Relaxed point defects in ZrHf2N4 (Pnma)

Each is one defect in a periodic cell, named by the atoms that it adds and removes. Nearby atoms may have rearranged, and its site needn't be the most stable one. Unless it was free, the lattice is the bulk crystal's, which may come from another functional.

Hf in place of one N atom (Hf25N47Zr12, charge +3), loosely relaxed in r2SCAN:
84
Lattice="0 9.4743 0 -9.2008 3.1581 0 0 3.1581 11.199" pbc="T T T"
N -3.249 3.955 0.248
N -3.255 7.068 0.249
N -3.207 10.267 0.296
N -0.71 7.107 0.91
N -0.715 0.797 0.965
N -0.725 3.958 0.968
Hf -8.313 8.683 1.148
Hf -8.351 11.859 1.116
Hf -5.311 3.945 1.243
Hf -8.38 5.517 1.172
Hf -5.26 10.246 1.226
Hf -5.253 7.109 1.254
Zr -2.246 5.514 1.648
Zr -2.252 2.362 1.698
Zr -2.261 8.675 1.714
N -7.194 3.958 2.121
N -7.164 10.252 2.128
N -7.164 7.121 2.152
N -4.726 2.378 2.431
N -4.573 8.69 2.362
N -4.743 5.509 2.468
N -9.164 5.506 3.216
N -9.135 8.7 3.198
N -9.162 11.852 3.205
N -2.593 3.944 3.395
N -2.557 7.081 3.391
N -2.554 10.299 3.422
Zr -6.855 5.643 3.689
Zr -6.91 11.695 3.674
Zr -6.88 8.665 3.867
Hf -0.635 3.952 4.274
Hf -3.742 5.566 4.342
Hf -0.654 7.098 4.308
Hf -0.674 10.267 4.335
Hf -3.81 11.794 4.332
Hf -3.779 8.675 4.4
N -5.272 7.118 4.628
N -5.297 10.246 4.622
N -5.519 3.934 4.855
N -7.799 7.086 5.381
N -7.827 10.337 5.403
N -1.285 5.521 5.775
N -1.253 2.403 5.856
N -1.381 8.682 5.859
Hf -7.041 13.358 6.089
N -3.751 11.795 6.528
N -3.767 5.571 6.554
N -3.913 8.693 6.569
Hf -8.427 8.698 6.717
Hf -5.5 7.112 6.762
Hf -5.502 10.252 6.773
Hf -8.682 5.726 6.978
Hf -8.801 11.622 7.009
Hf -4.803 3.931 7.214
Zr -2.045 4.068 7.176
Zr -2.4 7.122 7.304
Zr -2.345 10.29 7.275
N -6.617 5.359 7.562
N -6.657 11.934 7.612
N -6.634 8.687 7.795
N -9.117 13.428 7.917
N -0.015 4.103 8.029
N -0.138 6.924 8
N -4.674 7.06 8.817
N -4.67 10.315 8.83
N -2.102 5.501 9.023
N -2.057 8.69 8.972
N -2.039 11.831 9.007
N -4.79 13.402 9.163
Zr -6.934 7.161 9.532
Zr -6.97 13.431 9.478
Zr -6.895 10.255 9.55
Hf -3.974 8.689 9.891
Hf -0.836 10.26 9.941
Hf -0.911 3.945 10.023
Hf -3.933 5.576 10.033
Hf -0.887 7.096 10.001
Hf -3.882 11.789 10.026
N -8.512 8.677 10.236
N -8.51 11.801 10.158
N -8.518 15.017 10.153
N -5.976 8.695 10.925
N -6.048 5.569 10.982
N -6.035 11.802 11.002

Hf in place of one N atom (Hf25N47Zr12, charge +5), loosely relaxed in r2SCAN:
84
Lattice="0 9.4743 0 -9.2008 3.1581 0 0 3.1581 11.199" pbc="T T T"
N -3.2 4.011 0.075
N -3.231 7.125 0.136
N -3.192 10.27 0.109
Hf -5.222 4.082 0.941
Hf -5.263 10.192 0.874
N -0.755 3.913 1.071
N -0.775 7.159 1.071
N -0.77 0.87 1.186
Hf -8.423 5.529 1.181
Hf -5.325 7.122 1.196
Hf -8.367 8.704 1.173
Hf -8.547 11.878 1.306
Zr -2.354 2.399 1.629
Zr -2.438 8.723 1.648
Zr -2.311 5.555 1.693
N -7.124 10.281 1.948
N -7.123 4.026 2.039
N -4.502 2.395 2.141
N -7.215 7.087 2.213
N -4.596 8.758 2.205
N -4.607 5.535 2.307
Zr -6.202 11.814 3.042
N -9.173 8.757 3.216
N -2.595 3.988 3.394
N -2.606 10.288 3.417
N -2.593 7.179 3.453
N -8.86 11.88 3.528
Zr -6.775 5.558 3.826
Zr -7.052 8.71 3.935
Hf -3.934 8.727 4.249
Hf -3.768 5.596 4.317
Hf -0.715 4.082 4.374
Hf -0.645 7.154 4.391
Hf -0.74 10.225 4.418
Hf -3.593 11.884 4.489
N -5.346 7.13 4.577
N -5.455 10.43 4.615
N -5.455 3.797 4.673
N -8.038 4.429 5.155
N -7.884 7.18 5.304
Hf -7.271 12.038 5.323
N -7.965 10.108 5.482
N -1.428 2.418 5.757
N -1.354 5.496 5.8
N -1.242 8.808 5.97
N -3.924 8.754 6.415
N -3.9 5.561 6.469
N -3.874 11.868 6.599
Hf -5.53 7.128 6.75
Hf -8.529 5.585 6.827
Hf -5.42 10.188 6.817
Hf -5.255 4.05 6.927
Hf -8.528 8.68 6.886
Zr -2.19 3.993 7.271
Zr -2.54 7.117 7.306
Zr -2.386 10.377 7.266
N -6.874 11.999 7.367
Hf -9.039 11.827 7.545
N -6.656 5.607 7.779
N -6.63 8.657 7.805
N -0.047 3.95 8.038
N -9.141 13.687 8.2
N -9.043 10.031 8.308
N -4.389 7.158 8.587
N -1.958 8.715 8.844
N -4.696 10.298 8.758
N -2.056 5.53 8.943
N -4.77 13.407 8.873
N -2.087 11.866 8.955
Zr -7.074 13.533 9.439
Zr -7.063 7.111 9.485
Zr -6.995 10.198 9.504
Hf -3.956 5.57 9.798
Hf -3.884 8.738 9.813
Hf -3.939 11.825 9.851
Hf -0.937 3.961 10.039
Hf -0.945 7.099 10.074
Hf -0.95 10.34 10.085
N -8.613 11.876 10.192
N -8.529 8.626 10.343
N -8.583 15.066 10.36
N -5.947 5.617 10.779
N -5.936 8.731 10.823
N -6.068 11.809 10.869

Hf in place of one N atom (Hf25N47Zr12, charge +7), loosely relaxed in r2SCAN:
84
Lattice="0 9.4743 0 -9.2008 3.1581 0 0 3.1581 11.199" pbc="T T T"
N -3.028 4.245 0.241
N -3.259 7.183 0.175
N -2.729 10.037 0.211
N -0.498 0.837 1.012
N -0.574 3.9 0.992
N -0.736 7.111 0.96
Hf -8.205 5.493 1.094
Hf -8.335 8.639 1.181
Hf -5.407 10.135 1.243
Hf -5.282 7.129 1.3
Hf -8.451 11.843 1.278
Hf -5.235 4.105 1.409
Zr -2.189 5.539 1.737
Zr -2.225 8.66 1.747
N -4.268 2.301 1.772
Zr -1.848 2.352 1.996
N -7.11 3.891 2.198
N -7.164 10.287 2.213
N -7.134 7.092 2.279
N -4.532 8.726 2.332
N -4.51 5.583 2.415
N -9.198 8.692 3.209
N -9.177 5.501 3.254
N -0.014 8.693 3.284
N -2.512 3.922 3.453
N -2.571 7.112 3.458
N -2.519 10.282 3.463
Zr -6.917 5.555 3.834
Zr -6.915 8.684 3.899
Zr -7.011 11.803 3.916
Hf -3.838 11.824 4.321
N -5.331 3.87 4.378
Hf -0.589 3.968 4.368
Hf -3.706 5.527 4.369
Hf -0.665 7.087 4.352
Hf -3.775 8.694 4.364
Hf -0.653 10.249 4.449
N -5.318 7.131 4.567
N -5.345 10.326 4.572
N -7.784 7.121 5.411
N -7.883 10.256 5.382
N -7.768 13.385 5.429
N -1.281 2.352 5.921
N -1.402 5.512 5.862
N -1.377 8.711 5.918
Hf -5.737 3.841 6.407
N -4.06 5.441 6.513
N -3.984 8.68 6.54
N -3.948 11.948 6.514
Hf -5.598 7.236 6.604
Hf -5.452 10.293 6.836
Hf -8.538 5.516 6.904
Hf -8.573 8.707 6.854
Hf -8.603 11.812 6.918
Zr -2.187 3.866 7.16
Zr -2.254 7.177 7.24
Zr -2.377 10.271 7.306
N -6.566 5.407 7.77
N -6.682 8.722 7.766
N -6.645 11.886 7.805
N -9.186 7.099 8.043
N -0.162 7.078 7.978
N -9.159 13.434 8.091
Hf -4.556 5.349 8.491
N -2.132 8.709 8.938
N -4.663 10.325 8.854
N -2.113 11.835 8.943
N -4.852 7.157 8.95
N -2.372 5.426 9.064
Zr -7.09 7.22 9.382
Zr -7.206 13.317 9.443
Zr -6.933 10.266 9.533
Hf -0.9 3.936 10.039
Hf -0.891 7.148 10.031
Hf -3.96 8.715 9.978
Hf -0.984 10.236 9.999
Hf -3.932 11.819 10.054
N -8.538 8.719 10.159
N -8.628 11.822 10.219
N -5.153 13.841 10.21
N -8.266 15.024 10.329
Hf -3.533 5.471 10.929
N -6.046 8.593 11.059
N -6.179 11.674 11.063

Hf in place of one N atom (Hf25N47Zr12, charge +4, atomic moments summing to 0.7 μB), loosely relaxed in r2SCAN:
84
Lattice="0 9.4743 0 -9.2008 3.1581 0 0 3.1581 11.199" pbc="T T T"
N -3.243 3.954 0.248
N -3.249 7.07 0.249
N -3.205 10.268 0.297
N -0.705 7.113 0.914
N -0.71 0.795 0.963
N -0.719 3.955 0.973
Hf -8.362 11.859 1.114
Hf -5.306 3.946 1.246
Hf -8.386 5.516 1.176
Hf -8.32 8.683 1.152
Hf -5.261 10.248 1.222
Hf -5.25 7.109 1.255
Zr -2.249 5.516 1.648
Zr -2.258 2.364 1.697
Zr -2.27 8.678 1.708
N -7.187 3.958 2.129
N -7.162 10.251 2.129
N -7.16 7.121 2.163
N -4.738 2.375 2.438
N -4.58 8.692 2.365
N -4.742 5.508 2.469
N -9.154 5.504 3.223
N -9.131 8.708 3.198
N -9.145 11.857 3.217
N -2.595 3.943 3.392
N -2.555 7.083 3.389
N -2.557 10.301 3.418
Zr -6.847 5.636 3.692
Zr -6.901 11.698 3.657
Zr -6.853 8.664 3.859
Hf -0.631 3.957 4.266
Hf -3.736 5.566 4.337
Hf -0.651 7.105 4.308
Hf -0.678 10.268 4.333
Hf -3.808 11.799 4.333
Hf -3.772 8.678 4.398
N -5.278 7.128 4.622
N -5.305 10.232 4.622
N -5.535 3.928 4.85
N -7.798 7.097 5.371
N -7.83 10.365 5.412
N -1.287 5.519 5.773
N -1.259 2.408 5.853
N -1.388 8.684 5.859
Hf -7.044 13.314 6.106
N -3.772 5.577 6.546
N -3.766 11.792 6.528
N -3.914 8.69 6.572
Hf -8.434 8.703 6.72
Hf -5.498 7.104 6.763
Hf -5.491 10.254 6.783
Hf -8.678 5.719 6.96
Hf -8.825 11.625 7.033
Hf -4.802 3.944 7.21
Zr -2.037 4.068 7.179
Zr -2.409 7.128 7.31
Zr -2.348 10.296 7.28
N -6.615 5.346 7.536
N -6.668 11.917 7.631
N -6.633 8.684 7.787
N -9.121 13.439 7.92
N -0.016 4.092 8.014
N -0.147 6.916 8.004
N -4.675 7.059 8.815
N -4.667 10.311 8.831
N -2.103 5.496 9.016
N -2.054 8.691 8.967
N -2.039 11.833 9.002
N -4.787 13.403 9.156
Zr -6.925 7.162 9.543
Zr -6.97 13.427 9.484
Zr -6.892 10.254 9.556
Hf -3.97 8.686 9.892
Hf -0.838 10.263 9.943
Hf -0.906 3.948 10.017
Hf -3.932 5.574 10.031
Hf -0.886 7.096 10.004
Hf -3.885 11.789 10.021
N -8.508 8.677 10.235
N -8.513 11.804 10.158
N -8.514 15.017 10.152
N -5.972 8.693 10.925
N -6.046 5.57 10.979
N -6.036 11.8 11

Hf in place of one N atom (Hf25N47Zr12, charge +6, atomic moments summing to 0.6 μB), loosely relaxed in r2SCAN:
84
Lattice="0 9.4743 0 -9.2008 3.1581 0 0 3.1581 11.199" pbc="T T T"
N -3.196 4.008 0.084
N -3.23 7.125 0.148
N -3.194 10.269 0.12
Hf -5.224 4.079 0.95
Hf -5.265 10.192 0.869
N -0.746 3.906 1.066
N -0.779 7.161 1.071
N -0.765 0.877 1.177
Hf -8.412 5.524 1.164
Hf -5.321 7.122 1.204
Hf -8.368 8.697 1.176
Hf -8.553 11.88 1.32
Zr -2.366 2.397 1.613
Zr -2.443 8.72 1.636
Zr -2.311 5.555 1.684
N -7.129 10.28 1.942
N -7.119 4.024 2.046
N -4.509 2.391 2.137
N -7.218 7.078 2.208
N -4.596 8.761 2.205
N -4.593 5.531 2.31
Zr -6.201 11.794 3.051
N -9.177 8.747 3.214
N -2.587 3.978 3.388
N -2.606 10.304 3.411
N -2.593 7.185 3.454
N -8.87 11.884 3.528
Zr -6.754 5.542 3.825
Zr -7.06 8.705 3.947
Hf -3.941 8.729 4.244
Hf -3.751 5.604 4.322
Hf -0.715 4.085 4.397
Hf -0.643 7.147 4.383
Hf -0.766 10.204 4.446
Hf -3.591 11.888 4.487
N -5.341 7.128 4.574
N -5.446 10.431 4.614
N -5.467 3.804 4.676
N -8.059 4.455 5.116
N -7.88 7.186 5.312
Hf -7.293 12.056 5.321
N -7.953 10.104 5.468
N -1.44 2.423 5.753
N -1.359 5.502 5.793
N -1.231 8.804 5.978
N -3.919 8.758 6.415
N -3.897 5.563 6.472
N -3.879 11.869 6.602
Hf -5.527 7.127 6.748
Hf -8.523 5.587 6.826
Hf -5.426 10.195 6.81
Hf -5.249 4.045 6.929
Hf -8.523 8.687 6.89
Zr -2.194 3.987 7.282
Zr -2.533 7.113 7.309
Zr -2.403 10.37 7.281
N -6.883 12.012 7.36
Hf -9.041 11.833 7.568
N -6.655 5.607 7.777
N -6.629 8.662 7.808
N -0.051 3.948 8.029
N -9.145 13.699 8.201
N -9.054 10.028 8.308
N -4.394 7.16 8.59
N -4.682 10.295 8.75
N -1.96 8.718 8.845
N -2.055 5.53 8.944
N -4.771 13.406 8.878
N -2.089 11.873 8.958
Zr -7.074 13.535 9.439
Zr -7.047 7.111 9.484
Zr -6.989 10.196 9.506
Hf -3.961 5.57 9.794
Hf -3.887 8.734 9.814
Hf -3.947 11.823 9.849
Hf -0.924 3.961 10.031
Hf -0.946 7.095 10.074
Hf -0.944 10.341 10.083
N -8.613 11.879 10.186
N -8.518 8.626 10.333
N -8.576 15.064 10.363
N -5.942 5.617 10.777
N -5.934 8.731 10.825
N -6.066 11.801 10.866

Zr in place of one N atom (Hf24N47Zr13, charge +3), loosely relaxed in r2SCAN:
84
Lattice="0 9.4743 0 -9.2008 3.1581 0 0 3.1581 11.199" pbc="T T T"
N -3.248 3.955 0.247
N -3.25 7.069 0.246
N -3.204 10.267 0.293
N -0.709 7.104 0.918
N -0.715 0.797 0.968
N -0.724 3.957 0.972
Hf -8.314 8.684 1.149
Hf -8.352 11.861 1.116
Hf -5.31 3.943 1.234
Hf -8.383 5.516 1.168
Hf -5.251 7.111 1.244
Hf -5.257 10.246 1.223
Zr -2.248 5.513 1.649
Zr -2.259 2.363 1.696
Zr -2.265 8.674 1.712
N -7.192 3.956 2.116
N -7.161 7.123 2.149
N -7.159 10.252 2.131
N -4.719 2.378 2.425
N -4.565 8.689 2.359
N -4.748 5.51 2.466
N -9.151 5.503 3.224
N -9.126 8.695 3.206
N -9.158 11.849 3.208
N -2.588 3.945 3.392
N -2.554 7.079 3.392
N -2.556 10.298 3.42
Zr -6.836 5.65 3.664
Zr -6.908 11.692 3.671
Zr -6.883 8.665 3.874
Hf -0.633 3.947 4.28
Hf -3.74 5.565 4.346
Hf -0.652 7.094 4.311
Hf -0.682 10.264 4.331
Hf -3.809 11.795 4.331
Hf -3.779 8.674 4.4
N -5.271 7.122 4.626
N -5.296 10.247 4.619
N -5.508 3.937 4.825
N -7.794 7.063 5.394
N -7.824 10.33 5.404
N -1.287 5.518 5.778
N -1.257 2.401 5.857
N -1.379 8.681 5.859
Zr -7.045 13.392 6.066
N -3.756 11.798 6.53
N -3.775 5.564 6.554
N -3.913 8.691 6.569
Hf -8.429 8.698 6.72
Hf -5.5 7.112 6.763
Hf -5.504 10.254 6.772
Hf -8.691 5.726 6.999
Hf -8.789 11.627 7.006
Hf -4.83 3.922 7.212
Zr -2.062 4.066 7.177
Zr -2.399 7.122 7.305
Zr -2.346 10.286 7.276
N -6.628 5.392 7.618
N -6.655 11.932 7.624
N -6.633 8.685 7.795
N -9.136 13.423 7.922
N -0.024 4.105 8.035
N -0.125 6.929 8.002
N -4.661 7.063 8.81
N -4.669 10.315 8.826
N -2.101 5.504 9.019
N -2.057 8.687 8.974
N -2.041 11.833 9.005
N -4.784 13.403 9.161
Zr -6.937 7.154 9.523
Zr -6.899 10.256 9.546
Zr -6.967 13.434 9.481
Hf -3.974 8.689 9.888
Hf -0.841 10.259 9.944
Hf -0.916 3.946 10.025
Hf -3.932 5.577 10.027
Hf -0.886 7.095 10.001
Hf -3.883 11.79 10.022
N -8.512 8.675 10.236
N -8.513 11.803 10.163
N -8.524 15.016 10.158
N -5.973 8.696 10.923
N -6.048 5.567 10.98
N -6.034 11.803 11.002

Zr in place of one N atom (Hf24N47Zr13, charge +5), loosely relaxed in r2SCAN:
84
Lattice="0 9.4743 0 -9.2008 3.1581 0 0 3.1581 11.199" pbc="T T T"
N -3.208 10.245 0.243
N -3.198 4.01 0.273
N -3.211 7.054 0.267
N -0.698 0.793 0.935
N -0.691 3.955 0.973
N -0.698 7.127 0.955
Hf -8.365 5.516 1.166
Hf -8.353 8.692 1.22
Hf -8.363 11.854 1.17
Hf -5.314 7.093 1.335
Hf -5.286 10.258 1.318
Hf -5.317 3.983 1.35
Zr -2.257 5.53 1.729
Zr -2.189 2.353 1.802
Zr -2.186 8.682 1.805
N -7.185 3.953 2.19
N -7.168 7.1 2.24
N -7.152 10.28 2.223
N -4.508 2.371 2.326
N -4.536 5.549 2.372
N -4.628 8.679 2.437
N -0.009 2.319 3.167
N -9.182 8.743 3.172
N -9.197 11.858 3.194
N -2.517 3.953 3.438
N -2.543 7.124 3.423
N -2.536 10.26 3.428
Zr -6.885 5.549 3.83
Zr -6.943 11.803 3.836
Zr -6.82 8.69 3.915
Hf -0.536 3.967 4.199
Hf -0.643 7.119 4.34
N -5.347 3.957 4.438
Hf -3.762 5.523 4.379
Hf -3.751 8.678 4.422
Hf -0.657 10.256 4.353
Hf -3.81 11.849 4.359
N -5.267 7.091 4.686
N -5.282 10.294 4.679
N -7.803 7.098 5.328
N -7.808 10.269 5.374
N -7.786 13.396 5.392
N -1.239 2.313 5.814
N -1.247 5.59 5.78
N -1.35 8.697 5.883
Hf -5.956 3.896 6.411
N -3.903 5.37 6.572
N -3.88 8.68 6.629
N -3.938 12.025 6.587
Hf -8.424 8.717 6.807
Zr -1.874 3.98 6.9
Hf -8.519 5.527 6.852
Hf -5.406 7.085 6.862
Hf -5.426 10.275 6.863
Hf -8.645 11.811 6.924
Zr -2.304 7.109 7.322
Zr -2.31 10.292 7.32
N -6.556 5.389 7.776
N -6.575 8.675 7.828
N -6.624 11.91 7.801
N -9.154 7.117 7.95
N -0.065 7.046 7.986
N -0.076 10.296 7.99
Zr -3.975 4.016 8.248
N -4.601 6.945 8.872
N -4.619 10.38 8.872
N -2.247 5.393 8.954
N -2.076 8.676 9.002
N -2.239 11.958 8.954
Zr -6.963 7.102 9.542
Zr -6.992 13.419 9.542
Zr -6.914 10.267 9.555
Hf -4.008 8.671 9.862
Hf -0.92 3.94 9.954
Hf -0.833 7.112 10
Hf -0.862 10.246 9.998
N -8.528 8.676 10.201
N -8.536 11.833 10.224
N -8.536 15 10.195
Hf -3.895 11.668 10.311
Hf -3.906 5.697 10.358
N -6.004 5.539 10.988
N -5.99 8.682 10.965
N -5.989 11.832 10.994

Zr in place of one N atom (Hf24N47Zr13, charge +7), loosely relaxed in r2SCAN:
84
Lattice="0 9.4743 0 -9.2008 3.1581 0 0 3.1581 11.199" pbc="T T T"
N -3.251 7.135 0.165
N -2.867 9.962 0.218
N -3.042 4.232 0.254
N -0.55 0.837 0.997
N -0.577 3.898 0.994
N -0.738 7.099 0.966
Hf -8.212 5.488 1.082
Hf -8.354 8.641 1.196
Hf -5.266 7.124 1.295
Hf -5.384 10.155 1.265
Hf -8.462 11.836 1.27
Hf -5.242 4.075 1.404
Zr -2.197 5.533 1.74
Zr -2.233 8.655 1.763
N -4.232 2.308 1.877
Zr -1.821 2.355 2.031
N -7.13 3.889 2.176
N -7.137 7.085 2.226
N -7.17 10.288 2.192
N -4.543 8.695 2.345
N -4.508 5.567 2.393
N -9.183 8.688 3.228
N -9.179 5.5 3.264
N -0.024 8.691 3.279
N -2.563 7.099 3.448
N -2.5 3.929 3.465
N -2.514 10.265 3.475
Zr -6.921 5.546 3.832
Zr -6.915 8.684 3.889
Zr -7.028 11.802 3.922
Hf -3.863 11.812 4.269
N -5.353 3.876 4.367
Hf -0.586 3.969 4.386
Hf -3.718 5.52 4.364
Hf -0.669 7.085 4.364
Hf -3.776 8.682 4.357
Hf -0.653 10.239 4.469
N -5.364 10.319 4.543
N -5.315 7.102 4.557
N -7.775 7.124 5.412
N -7.876 10.259 5.387
N -7.774 13.385 5.43
N -1.282 2.348 5.926
N -1.413 5.516 5.869
N -1.374 8.703 5.927
Hf -5.708 3.844 6.413
N -4.071 5.389 6.509
N -3.989 8.714 6.494
N -3.961 11.932 6.496
Hf -5.628 7.233 6.602
Hf -5.452 10.291 6.801
Hf -8.535 5.509 6.917
Hf -8.58 8.705 6.87
Hf -8.587 11.813 6.933
Zr -2.191 3.849 7.147
Zr -2.267 7.199 7.253
Zr -2.4 10.271 7.308
N -6.57 5.425 7.775
N -6.696 8.727 7.78
N -6.624 11.895 7.831
N -0.012 3.942 8.031
N -0.164 7.078 7.98
N -9.136 13.427 8.096
Zr -4.509 5.384 8.521
N -4.73 7.249 8.695
N -4.634 10.281 8.82
N -2.102 8.7 8.943
N -2.109 11.822 8.928
N -2.361 5.421 9.135
Zr -7.055 7.188 9.414
Zr -6.889 10.268 9.511
Zr -7.18 13.35 9.467
Hf -0.908 3.904 10.026
Hf -0.865 7.129 10.028
Hf -3.945 8.671 9.962
Hf -0.95 10.236 9.994
Hf -3.903 11.726 10.071
N -8.515 8.697 10.153
N -8.577 11.81 10.239
N -8.384 15.022 10.307
N -5.422 4.871 10.413
Hf -3.528 5.47 10.995
N -6.012 8.548 11.012
N -6.018 11.741 10.981

Zr in place of one N atom (Hf24N47Zr13, charge +6, atomic moments summing to 0.7 μB), loosely relaxed in r2SCAN:
84
Lattice="0 9.4743 0 -9.2008 3.1581 0 0 3.1581 11.199" pbc="T T T"
N -3.052 4.237 0.245
N -3.258 7.128 0.161
N -2.879 9.948 0.221
N -0.555 0.84 0.999
N -0.583 3.901 0.998
N -0.739 7.097 0.963
Hf -8.202 5.488 1.079
Hf -8.351 8.64 1.2
Hf -5.262 7.123 1.293
Hf -5.381 10.154 1.268
Hf -8.459 11.838 1.266
Hf -5.241 4.069 1.395
Zr -2.206 5.532 1.733
Zr -2.225 8.656 1.77
N -4.225 2.308 1.883
Zr -1.801 2.358 2.05
N -7.129 3.891 2.168
N -7.136 7.078 2.214
N -7.169 10.295 2.182
N -4.495 5.562 2.38
N -4.55 8.691 2.354
N -9.158 8.686 3.244
N -9.176 5.501 3.267
N -0.027 8.688 3.275
N -2.557 7.098 3.444
N -2.495 3.931 3.463
N -2.513 10.259 3.477
Zr -6.922 5.543 3.84
Zr -6.909 8.678 3.891
Zr -7.03 11.798 3.924
Hf -3.865 11.811 4.262
N -5.353 3.875 4.367
Hf -0.593 3.971 4.402
Hf -3.72 5.522 4.371
Hf -0.67 7.086 4.373
Hf -3.772 8.676 4.363
Hf -0.654 10.236 4.482
N -5.365 10.333 4.528
N -5.311 7.079 4.55
N -7.772 7.112 5.429
N -7.865 10.264 5.41
N -7.782 13.375 5.438
N -1.278 2.349 5.921
N -1.404 5.513 5.855
N -1.373 8.699 5.917
Hf -5.695 3.841 6.421
N -4.043 5.38 6.52
N -3.989 8.725 6.489
N -3.962 11.937 6.495
Hf -5.647 7.233 6.592
Hf -5.492 10.266 6.772
Hf -8.53 5.514 6.913
Hf -8.584 8.706 6.873
Hf -8.586 11.814 6.931
Zr -2.209 3.84 7.149
Zr -2.281 7.204 7.254
Zr -2.438 10.271 7.303
N -6.568 5.439 7.777
N -6.708 8.738 7.794
N -6.623 11.896 7.831
N -0.008 3.941 8.042
N -0.174 7.078 7.982
N -9.109 13.428 8.109
Zr -4.509 5.395 8.531
N -4.727 7.266 8.663
N -4.631 10.284 8.802
N -2.105 8.705 8.939
N -2.11 11.823 8.924
N -2.36 5.424 9.15
Zr -7.06 7.188 9.405
Zr -6.894 10.269 9.5
Zr -7.176 13.348 9.458
Hf -3.953 8.67 9.949
Hf -0.907 3.9 10.03
Hf -0.869 7.126 10.029
Hf -0.944 10.232 9.985
Hf -3.901 11.719 10.066
N -8.523 8.703 10.16
N -8.573 11.804 10.245
N -8.39 15.026 10.31
N -5.424 4.913 10.43
Hf -3.519 5.467 11.007
N -6.013 8.551 11.009
N -6.003 11.752 10.976
